Relaxed surfaces of SmAcBe2O5 (C2)

Miller indices refer to the conventional cell with roughly a = 7.5 Å, b = 7.4 Å, c = 7.5 Å, beta = 88.2°. A slab's termination, or an adsorbate's site, needn't be the most stable one. Unless it was free, the lattice is the bulk crystal's, which may come from another functional.

A (001) slab (8 Ac, 16 Be, 40 O and 8 Sm atoms), relaxed in r2SCAN:
72
Lattice="7.3271 0 0 0 7.5601 0 0 0 30.6897" pbc="T T F"
O 5.719 7.474 8.104
Ac 4.094 5.791 8.427
Ac 0.178 1.62 8.46
O 2.289 0.413 9.052
O 5.95 4.275 9.078
Be 5.723 0.091 9.725
O 1.774 5.423 9.876
O 5.511 1.698 10.008
Be 5.145 3.317 10.047
O 3.53 3.566 9.968
Be 2.055 3.918 10.062
Be 1.526 7.048 10.094
O 7.258 7.455 10.225
O 0.995 2.841 10.343
O 4.717 6.636 10.459
Sm 3.406 1.414 11.04
Sm 7 5.237 11.026
O 5.519 3.616 11.621
O 1.992 7.316 11.626
Sm 6.962 1.791 12.061
Sm 3.396 5.607 12.163
O 1.294 4.416 12.697
O 4.901 0.634 12.768
Be 1.653 0.102 13.167
O 1.949 1.771 13.226
Be 5.305 3.871 13.194
O 5.597 5.561 13.297
O 0.065 7.535 13.514
Be 2.14 3.359 13.565
O 3.732 3.754 13.572
Be 5.796 7.164 13.612
O 6.266 2.917 14.032
O 2.583 6.701 14.076
Ac 3.918 1.554 14.925
Ac 0.293 5.334 14.877
O 1.871 3.475 15.335
O 5.535 7.288 15.355
Ac 0.254 1.649 15.764
Ac 3.957 5.43 15.813
O 6.247 4.062 16.613
O 2.602 0.286 16.657
Be 2.132 3.6 17.078
O 0.068 7.009 17.117
Be 5.804 7.404 17.125
O 3.728 3.228 17.176
O 1.934 5.203 17.392
O 5.612 1.433 17.463
Be 5.317 3.101 17.523
Be 1.641 6.892 17.496
O 1.237 2.569 17.922
O 4.958 6.347 17.993
Sm 7.059 5.156 18.527
Sm 3.298 1.412 18.629
O 5.656 3.447 19.064
O 1.856 7.147 19.068
Sm 7.069 1.789 19.65
Sm 3.336 5.526 19.664
O 1.054 4.127 20.231
O 4.659 0.362 20.347
O 3.594 3.308 20.465
Be 5.189 3.715 20.596
Be 5.718 6.846 20.628
Be 1.481 7.446 20.643
O 1.848 1.505 20.682
O 7.193 7.197 20.722
O 5.438 5.34 20.813
Be 2.059 3.112 20.965
O 5.953 2.79 21.638
O 2.286 6.488 21.611
Ac 3.842 1.583 22.23
Ac 0.431 4.972 22.262
O 2.056 3.289 22.586

A (001) slab (4 Ac, 8 Be, 20 O and 4 Sm atoms), relaxed in r2SCAN with the first 13 atoms held:
36
Lattice="5.264 0 0 -0.1648 5.2615 0 0 0 30.2285" pbc="T T F"
O 2.405 1.201 12.302
Ac 1.605 3.885 13.185
O 4.077 3.792 13.593
Ac 4.247 1.324 14.001
O 1.54 2.04 14.884
Be 4.1 4.011 15.345
O 0.136 4.959 15.565
O 2.755 4.954 15.594
Be 1.563 0.708 15.768
O 4.239 2.636 16.141
Sm 1.344 3.374 16.893
O 1.622 1.121 17.315
Sm 3.883 0.914 17.738
Be 3.859 4.217 8.25
O 2.448 4.901 8.301
O 5.058 5.205 8.39
Be 1.356 0.537 8.458
O 4.234 2.826 8.761
Sm 1.02 3.595 9.689
O 1.512 1.392 9.766
Sm 3.791 1.115 10.121
O 2.901 3.869 11.104
Be 1.105 1.174 11.399
O 0.016 5.06 11.467
O 0.005 2.438 11.644
Be 4.268 3.8 11.866
O 3.037 3.872 18.502
Be 1.234 1.087 18.883
O 0.161 2.44 19.03
O 0.062 5.11 19.208
Be 4.392 3.743 19.346
O 2.63 1.217 19.672
Ac 1.7 3.624 20.665
O 4.15 3.681 21.053
Ac 4.353 1.119 21.406
O 1.249 1.615 22.001

A (11-1) slab (12 Ac, 24 Be, 60 O and 12 Sm atoms), relaxed in r2SCAN with the first 44 atoms held:
108
Lattice="9.1993 0 0 0.3466 10.5224 0 0 0 28.6377" pbc="T T F"
O 1.689 0.145 12.16
O 8.533 1.348 12.217
O 4.035 3.952 12.238
O 1.863 5.406 12.16
O 8.706 6.609 12.217
O 4.208 9.214 12.238
Sm 3.497 1.708 12.319
Sm 3.67 6.969 12.319
O 5.787 1.276 12.776
O 5.961 6.537 12.776
Be 2.754 4.406 13.088
Be 2.927 9.667 13.088
Be 7.243 1.368 13.422
Be 7.416 6.629 13.422
O 2.005 3.097 13.622
O 2.178 8.359 13.622
Sm 5.708 4.175 13.815
Sm 5.881 9.436 13.815
O 7.578 0.056 14.319
O 3.251 0.18 14.263
O 7.638 2.7 14.332
O 7.751 5.317 14.319
O 3.425 5.442 14.263
O 7.812 7.961 14.332
Ac 0.642 1.3 14.718
Ac 0.815 6.561 14.718
O 4.599 2.501 15.084
O 4.772 7.762 15.084
Be 8.138 4.041 15.256
Be 8.311 9.302 15.256
Be 3.853 1.146 15.473
Be 4.026 6.407 15.473
O 0.436 4.015 15.816
O 0.61 9.276 15.816
Ac 2.891 3.869 16.313
Ac 3.064 9.13 16.313
O 4.781 0.208 16.421
O 4.954 5.469 16.421
O 2.425 1.411 16.477
O 7.126 4.015 16.499
O 2.598 6.672 16.477
O 7.299 9.277 16.499
Sm 6.588 1.771 16.579
Sm 6.761 7.032 16.579
O 0.966 3.829 7.962
O 1.156 9.159 8.018
O 7.936 5.476 8.127
Sm 0.581 6.77 8.22
Sm 0.684 1.621 8.296
Be 8.579 4.093 8.337
O 2.748 0.968 8.524
O 2.794 6.424 8.567
O 7.983 2.733 8.873
Be 9.282 9.355 9.075
Be 3.867 1.323 9.439
Be 4.032 6.598 9.397
O 8.411 8.194 9.448
Sm 2.436 4.28 9.637
Sm 2.839 9.303 9.571
O 9.197 0.094 10.001
O 4.676 7.91 9.985
O 4.373 2.653 10.063
O 0.447 5.429 10.126
O 4.55 5.352 10.143
O 4.467 0.1 10.177
Ac 6.921 6.443 10.265
Ac 6.681 1.373 10.43
O 1.344 2.388 10.657
Be 4.985 3.997 10.926
O 1.711 7.751 10.876
Be 5.253 9.28 10.988
Be 0.674 1.064 11.266
Be 0.926 6.4 11.283
O 6.542 3.885 11.423
O 6.722 9.251 11.549
Ac 8.977 3.872 12.101
Ac 9.101 9.059 12.131
O 9.065 6.531 17.058
O 8.887 1.473 17.152
Be 5.852 4.478 17.35
Be 5.975 9.686 17.333
Be 1.205 1.481 17.764
Be 1.261 6.727 17.781
O 5.181 8.318 17.791
O 5.144 3.154 17.924
Sm 8.858 4.18 18.039
Sm 8.919 9.657 18.219
O 6.107 0.169 18.477
O 1.699 2.871 18.537
O 1.593 0.151 18.586
O 6.588 5.492 18.553
O 1.737 8.136 18.608
O 1.657 5.408 18.683
Ac 3.887 1.345 19.059
Ac 3.855 6.831 19.168
O 7.673 7.95 19.189
Be 2.267 4.117 19.293
Be 2.413 9.403 19.296
Be 6.859 6.726 19.515
O 7.768 2.917 19.657
O 3.758 9.344 20.023
Be 7.304 1.483 20.137
O 3.561 4.153 20.074
O 8.025 0.124 20.274
Ac 5.883 4.012 20.569
Ac 6.367 9.403 20.617
O 5.854 6.727 20.692
O 5.759 1.571 20.772

A (100) slab (6 Ac, 12 Be, 30 O and 6 Sm atoms), relaxed in r2SCAN with the first 22 atoms held:
54
Lattice="7.3271 0 0 0 7.4473 0 0 0 26.7856" pbc="T T F"
O 6.2 5.291 11.328
Be 5.26 1.834 11.679
Be 2.07 5.764 11.783
O 3.656 2.042 11.877
O 5.597 0.293 11.964
O 1.897 4.017 11.964
Be 2.07 2.269 12.145
O 3.656 5.991 12.051
Be 5.26 6.199 12.249
O 6.2 2.742 12.6
O 1.179 6.587 12.819
Sm 7.022 0.761 13.72
O 1.811 2.061 13.773
Ac 0.243 4.472 13.792
Ac 3.906 3.659 13.914
O 5.475 6.069 13.934
Sm 3.359 7.369 13.986
O 4.843 1.543 14.888
O 2.536 5.389 15.107
Be 1.596 1.931 15.458
Be 5.733 5.862 15.562
O 7.319 2.14 15.655
O 2.02 0.187 8.164
Be 1.466 1.621 8.189
O 7.266 1.776 8.3
O 5.585 3.916 8.26
Be 5.902 5.456 8.259
O 0.061 5.775 8.384
Be 5.915 2.426 8.485
Be 1.445 6.316 8.582
O 2.434 2.634 8.913
O 4.913 6.429 9.014
O 5.38 1.952 9.95
Sm 3.339 0.558 9.974
Ac 0.336 3.658 10.109
Ac 3.96 4.26 10.057
O 1.899 5.954 10.103
Sm 6.931 7.397 10.138
O 1.163 1.429 11.141
O 1.967 0.39 15.735
O 5.54 4.138 15.793
O 7.31 6.171 15.789
Be 5.71 2.291 15.986
Be 1.618 6.256 16.058
O 2.522 2.853 16.425
O 4.816 6.684 16.619
Sm 3.241 0.928 17.473
O 5.412 2.063 17.592
Ac 4.006 4.681 17.612
O 1.858 6.018 17.672
Ac 0.302 3.525 17.804
Sm 7.005 7.244 17.811
O 1.228 1.422 18.56
O 6.205 5.324 18.679

A (10-1) slab (8 Ac, 16 Be, 40 O and 8 Sm atoms), relaxed in r2SCAN with the first 22 atoms held:
72
Lattice="7.3271 0 0 0 10.7483 0 0 0 26.3699" pbc="T T F"
O 5.475 2.923 11.833
O 1.897 0.079 11.876
O 1.934 5.453 11.876
O 5.475 7.982 11.919
Sm 3.359 7.021 12.795
Ac 0.243 1.688 12.856
O 2.536 3.264 13.146
Be 5.733 3.921 13.137
O 1.179 8.398 13.076
O 7.319 4.27 13.168
Be 1.596 4.558 13.162
Be 5.26 9.074 13.208
O 3.656 9.362 13.202
Be 2.07 9.712 13.233
O 6.2 10.368 13.224
O 4.843 5.234 13.294
Ac 3.906 1.196 13.514
Sm 7.022 6.611 13.575
O 5.561 2.805 14.494
O 1.811 5.65 14.451
O 5.597 8.179 14.494
O 1.811 10.709 14.537
O 2.893 8.812 8.016
O 0.242 9.314 8.066
O 5.302 10.405 8.086
Be 6.091 9.094 8.209
Be 1.688 9.664 8.228
Ac 3.467 6.638 8.434
Sm 6.941 1.022 8.559
O 1.756 0.177 9.237
O 5.751 2.816 9.223
O 5.532 7.985 9.198
O 1.795 5.206 9.389
Ac 3.988 9.841 10.079
O 4.831 5.627 10.275
Sm 7.01 4.292 10.378
Be 2.099 1.192 10.484
Be 5.263 1.924 10.525
Be 5.722 6.956 10.529
O 2.498 7.616 10.546
O 6.19 0.568 10.591
O 3.676 1.567 10.634
O 1.185 2.505 10.576
Be 1.522 6.304 10.598
O 7.265 6.577 10.815
Sm 3.288 3.871 10.928
Ac 0.284 9.119 10.923
Ac 3.948 4.513 15.447
Sm 6.951 9.761 15.442
O 3.601 7.055 15.555
O 0.012 1.317 15.736
O 4.849 0.379 15.794
Be 1.6 0.96 15.845
O 2.527 2.316 15.778
O 6.162 6.016 15.824
Be 2.059 6.676 15.841
Be 5.186 7.329 15.772
Be 5.763 1.692 15.886
Sm 3.346 9.34 15.992
O 1.168 8.005 16.095
Ac 0.324 3.791 16.291
O 5.459 8.427 16.981
O 2.087 0.068 17.147
O 5.42 2.706 17.133
O 1.869 5.647 17.171
Sm 3.278 1.862 17.811
Ac 7.13 6.994 17.935
Be 5.352 3.968 18.142
Be 2.428 4.538 18.161
O 1.638 3.227 18.283
O 3.906 4.318 18.304
O 6.557 4.82 18.354

A (11-2) slab (8 Ac, 16 Be, 40 O and 8 Sm atoms), relaxed in r2SCAN with the first 30 atoms held:
72
Lattice="5.264 0 0 -0.4676 12.9997 0 0 0 27.6874" pbc="T T F"
O 3.963 3.053 11.703
O 1.346 1.138 11.798
Be 3.824 4.636 11.838
Be 3.854 10.801 11.871
Sm 3.607 0.727 12.026
Ac 3.806 7.516 12.211
O 4.761 12.016 12.452
O -0.14 5.287 12.561
O 2.479 5.266 12.582
Sm 1.068 3.228 12.742
Be 0.935 0.193 13.026
Ac 1.164 10.083 13.008
Be 1.122 5.999 13.306
O 1.099 7.598 13.344
O 3.636 9.773 13.29
O 1.799 12.702 13.761
O 5.142 1.179 13.926
O 2.778 2.649 14.286
O 3.798 7.366 14.716
O 1.181 5.451 14.811
Be 4.157 2.114 14.884
Be 3.659 8.949 14.851
Sm 3.442 5.04 15.039
Ac 3.641 11.829 15.224
O 5.064 3.33 15.465
O -0.305 9.6 15.574
O 2.314 9.579 15.596
Sm 0.903 7.541 15.755
Ac 1.467 1.396 16.021
Be 0.77 4.506 16.039
O 4.99 5.321 8.169
O 2.835 7.185 8.296
Be 4.178 6.57 8.667
O 1.064 9.88 8.806
O 3.756 11.667 8.803
Sm 3.257 9.345 8.996
Be 3.947 0.099 9.172
Ac 4.13 3.305 9.209
O 2.615 0.818 9.577
O 5.173 0.944 9.66
O 4.932 7.695 9.679
Sm 0.706 11.824 9.73
Ac 1.407 5.938 9.762
Be 0.643 8.929 10.024
Be 1.296 1.633 10.199
O 1.266 3.247 10.174
O 3.747 5.343 10.413
O 1.991 8.503 10.844
O 4.861 9.911 10.986
O 2.452 11.389 11.393
Be 0.941 10.276 16.303
O 0.907 11.891 16.414
O 3.955 1.013 16.453
O 2.13 3.962 16.79
O 5.038 5.439 16.993
O 2.651 6.941 17.31
Be 4.056 6.346 17.943
Sm 3.308 9.143 17.905
O 0.942 9.81 17.89
Be 3.941 0.288 18.048
O 3.614 11.64 18.079
Ac 3.954 3.247 18.251
O -0.269 7.648 18.354
Sm 0.734 11.947 18.593
O 0.017 0.942 18.735
O 2.537 0.875 18.686
Be 0.831 8.591 18.824
Be 1.298 1.758 19.134
Ac 1.425 5.762 19.173
O 3.808 5.397 19.253
O 1.298 3.231 19.382
O 2.037 8.318 19.644

A (021) slab (8 Ac, 16 Be, 40 O and 8 Sm atoms), relaxed in r2SCAN with the first 27 atoms held:
72
Lattice="7.5601 0 0 3.5877 8.2974 0 0 0 28.7393" pbc="T T F"
O 8.193 5.595 12.015
Ac 9.111 7.929 12.12
O 3.588 4.209 12.173
Ac 1.844 0.364 12.48
Be 3.833 5.746 12.554
O 5.514 5.807 12.823
O 7.326 1.877 12.945
Be 7.136 5.917 13.166
Sm 5.355 3.2 13.265
Sm 1.82 3.959 13.639
O 2.889 6.124 13.788
O 7.272 7.565 13.784
O 2.763 1.87 14.265
Be 7.123 1.352 14.474
O 7.41 5.019 14.491
O 5.442 1.101 14.591
Be 3.82 0.763 14.713
O 0.506 0.143 14.928
O 4.413 3.978 15.302
Ac 5.331 6.311 15.407
O 7.368 2.591 15.46
Be 7.613 4.129 15.841
Ac 9.212 7.044 15.767
O 9.294 4.189 16.111
O 3.546 0.26 16.232
Be 3.356 4.299 16.453
Sm 1.575 1.582 16.552
O 5.435 4.084 8.061
Be 6.935 4.429 8.103
O 3.914 0.386 8.181
O 7.98 3.298 8.308
Be 4.056 4.427 8.57
Ac 1.875 1.32 8.833
O 7.297 5.786 8.771
O 3.656 5.828 8.976
Ac 5.612 1.855 9.149
Be 7.628 7.39 9.121
O 3.361 3.3 9.447
O 9.173 7.3 9.737
Be 3.096 6.924 9.884
Sm 8.947 4.751 10.004
O 7.523 1.005 10.395
O 6.467 7.704 10.365
Sm 5.656 5.597 10.464
O 6.594 3.531 10.956
Be 3.313 2.959 11.164
O 1.681 2.722 11.306
O 3.69 6.765 11.32
Be 7.596 2.353 11.384
O 4.301 1.772 11.523
Sm 5.563 2.386 16.873
O 6.614 4.514 17.069
O 3.495 5.975 17.056
O 6.538 0.226 17.519
Be 6.907 8.06 17.712
O 3.701 3.461 17.78
O 5.259 7.81 17.898
Be 3.63 7.39 18.028
O 7.875 6.831 18.152
O 3.579 1.084 18.576
O 8.247 2.297 18.603
Ac 9.425 4.668 18.965
Be 4.004 2.57 19.12
O 5.627 2.364 19.313
Ac 5.814 5.713 19.322
Be 7.064 2.918 19.409
O 3.284 6.953 19.583
Sm 8.912 8.256 19.609
Sm 1.95 0.998 20.101
O 7.396 4.196 20.166
O 3.03 2.925 20.301
O 6.845 7.586 20.617
